Relaxed surfaces of ZnMg2Te3 (Cmc21)

Miller indices refer to the conventional cell with roughly a = 13.5 Å, b = 7.8 Å, c = 7.3 Å. A slab's termination, or an adsorbate's site, needn't be the most stable one. Unless it was free, the lattice is the bulk crystal's, which may come from another functional.

A (100) slab (8 Mg, 12 Te and 4 Zn atoms), relaxed in r2SCAN with the first 8 atoms held:
24
Lattice="7.3313 0 0 0 7.7789 0 0 0 25.6427" pbc="T T F"
Te 0.86 2.538 11.741
Mg 3.658 2.581 11.678
Te 4.526 5.241 11.741
Mg 7.324 5.198 11.678
Te 4.655 1.202 13.901
Zn 7.32 1.256 13.901
Zn 3.654 6.523 13.901
Te 0.989 6.577 13.901
Te 0.926 2.604 7.022
Te 4.591 5.175 7.022
Zn 3.347 3.057 7.745
Zn 7.013 4.722 7.745
Mg 0.014 1.348 9.326
Te 4.525 1.339 9.327
Te 0.859 6.44 9.327
Mg 3.68 6.431 9.326
Te 0.876 2.53 16.058
Te 4.541 5.249 16.058
Mg 3.703 2.563 16.194
Mg 0.038 5.216 16.194
Mg 6.973 0.86 17.896
Mg 3.307 6.918 17.896
Te 4.443 1.491 18.632
Te 0.777 6.288 18.632

A (110) slab (8 Mg, 12 Te and 4 Zn atoms), relaxed in r2SCAN:
24
Lattice="7.3313 0 0 0 7.7829 0 0 0 25.7143" pbc="T T F"
Te 0.828 1.328 7.049
Te 4.67 6.33 7.021
Mg 3.401 0.826 7.787
Zn 7.04 6.928 7.792
Mg 0.072 2.578 9.402
Mg 3.758 5.215 9.383
Te 0.93 5.263 9.413
Te 4.588 2.544 9.605
Te 4.593 6.582 11.705
Zn 3.72 1.319 11.813
Te 1.047 1.363 11.767
Mg 0.067 6.514 11.772
Te 4.713 2.525 13.948
Zn 0.054 2.568 13.902
Mg 3.733 5.157 13.942
Te 0.927 5.088 14.01
Te 0.923 1.343 16.11
Mg 3.738 1.31 16.313
Te 4.596 6.407 16.301
Mg 0.093 6.455 16.331
Mg 7.067 3.062 17.928
Zn 3.374 4.743 17.922
Te 4.494 2.56 18.665
Te 1.004 5.341 18.693

A (100) slab (8 Mg, 12 Te and 4 Zn atoms), relaxed in r2SCAN:
24
Lattice="7.3313 0 0 0 7.7789 0 0 0 25.5077" pbc="T T F"
Te 4.5 1.477 7.015
Te 0.835 6.301 7.015
Mg 7.065 0.91 7.732
Mg 3.4 6.869 7.732
Zn 3.734 2.59 9.259
Zn 0.068 5.189 9.259
Te 1.041 2.692 9.406
Te 4.707 5.087 9.406
Te 4.603 1.336 11.484
Te 0.937 6.443 11.484
Mg 0.078 1.335 11.669
Mg 3.744 6.444 11.669
Mg 3.744 2.555 13.839
Mg 0.078 5.224 13.839
Te 0.937 2.554 14.023
Te 4.603 5.225 14.023
Te 4.707 1.198 16.102
Te 1.041 6.581 16.102
Zn 0.068 1.299 16.249
Zn 3.734 6.48 16.249
Mg 3.4 2.98 17.776
Mg 7.065 4.799 17.776
Te 0.835 2.412 18.493
Te 4.5 5.367 18.493

A (310) slab (12 Mg, 18 Te and 6 Zn atoms), relaxed in r2SCAN:
36
Lattice="7.3313 0 0 0 13.4758 0 0 0 23.6055" pbc="T T F"
Te 0.774 4.495 6.936
Te 0.958 9.075 7.108
Te 0.769 13.4 7.062
Mg 3.265 4.518 7.882
Mg 3.302 13.403 7.926
Zn 3.321 9.036 7.984
Mg 0.124 2.257 8.44
Mg 0.138 6.75 8.415
Zn 0.191 11.225 8.407
Te 4.609 6.834 8.557
Te 4.745 11.14 8.56
Te 4.603 2.245 8.695
Te 0.98 11.242 10.987
Te 1.067 2.339 11.132
Te 0.956 6.645 11.133
Zn 3.74 2.281 11.239
Mg 3.764 6.722 11.249
Mg 3.782 11.226 11.213
Mg 0.098 0.023 12.357
Zn 0.075 4.464 12.366
Mg 0.117 8.995 12.393
Te 4.622 0.1 12.473
Te 4.733 4.406 12.474
Te 4.646 8.979 12.619
Te 0.938 4.5 14.91
Te 1.079 9.081 15.045
Te 0.944 13.387 15.049
Mg 3.79 4.488 15.165
Zn 3.857 8.996 15.199
Mg 3.803 13.47 15.19
Zn 6.987 11.185 15.621
Mg 6.93 2.227 15.723
Mg 6.967 6.817 15.68
Te 4.434 6.82 16.544
Te 4.624 11.146 16.497
Te 4.44 2.25 16.67

A (010) slab (12 Mg, 18 Te and 6 Zn atoms), relaxed in r2SCAN:
36
Lattice="7.3313 0 0 0 13.4828 0 0 0 23.5853" pbc="T T F"
Te 4.61 0 6.954
Te 4.443 4.573 7.063
Te 4.443 8.91 7.063
Zn 6.926 0 7.925
Mg 6.977 4.516 7.92
Mg 6.977 8.966 7.92
Mg 3.801 2.224 8.415
Zn 3.86 6.741 8.426
Mg 3.801 11.259 8.415
Te 0.937 2.153 8.547
Te 0.937 11.33 8.547
Te 1.091 6.741 8.676
Te 4.755 6.741 10.976
Te 4.621 2.158 11.132
Te 4.621 11.324 11.132
Mg 0.098 2.218 11.242
Zn 0.092 6.741 11.162
Mg 0.098 11.264 11.242
Mg 3.764 4.523 12.343
Mg 3.764 8.96 12.343
Zn 3.758 0 12.423
Te 0.955 4.583 12.453
Te 0.955 8.9 12.453
Te 1.089 0 12.61
Te 4.757 0 14.909
Te 4.603 4.588 15.039
Te 4.603 8.894 15.039
Zn 0.195 0 15.16
Mg 0.135 4.518 15.171
Mg 0.135 8.965 15.171
Mg 3.311 2.225 15.665
Zn 3.26 6.741 15.66
Mg 3.311 11.258 15.665
Te 0.778 2.168 16.522
Te 0.778 11.314 16.522
Te 0.944 6.741 16.631

A (100) slab (16 Mg, 24 Te and 8 Zn atoms), relaxed in r2SCAN:
48
Lattice="7.3313 0 0 0 15.5578 0 0 0 27.8028" pbc="T T F"
Te 0.969 10.371 7.069
Te 4.634 12.965 7.069
Zn 3.372 10.867 7.798
Zn 7.037 12.47 7.798
Te 4.464 1.49 9.118
Te 0.799 6.289 9.118
Mg 0.137 8.965 9.331
Te 4.613 9.14 9.341
Te 0.947 14.197 9.341
Mg 3.803 14.372 9.331
Mg 6.978 1.004 9.894
Mg 3.312 6.775 9.894
Mg 3.73 2.496 11.573
Mg 0.064 5.283 11.573
Te 0.917 2.583 11.744
Te 4.582 5.196 11.744
Te 0.958 10.275 11.72
Mg 3.767 10.399 11.718
Mg 0.102 12.938 11.718
Te 4.623 13.061 11.72
Te 4.714 1.237 13.901
Zn 0.053 1.297 13.901
Te 1.049 6.542 13.901
Zn 3.719 6.482 13.901
Zn 0.1 9.016 13.901
Te 4.75 8.953 13.901
Zn 3.766 14.321 13.901
Te 1.084 14.384 13.901
Te 0.917 2.583 16.058
Te 4.582 5.196 16.058
Te 0.958 10.275 16.083
Mg 3.767 10.399 16.085
Mg 0.102 12.938 16.085
Te 4.623 13.061 16.083
Mg 3.73 2.496 16.23
Mg 0.064 5.283 16.23
Mg 6.978 1.004 17.909
Mg 3.312 6.775 17.909
Mg 0.137 8.965 18.472
Te 4.613 9.14 18.461
Te 0.947 14.197 18.461
Mg 3.803 14.372 18.472
Te 4.464 1.49 18.685
Te 0.799 6.289 18.685
Zn 3.372 10.867 20.005
Zn 7.037 12.47 20.005
Te 0.969 10.371 20.734
Te 4.634 12.965 20.734
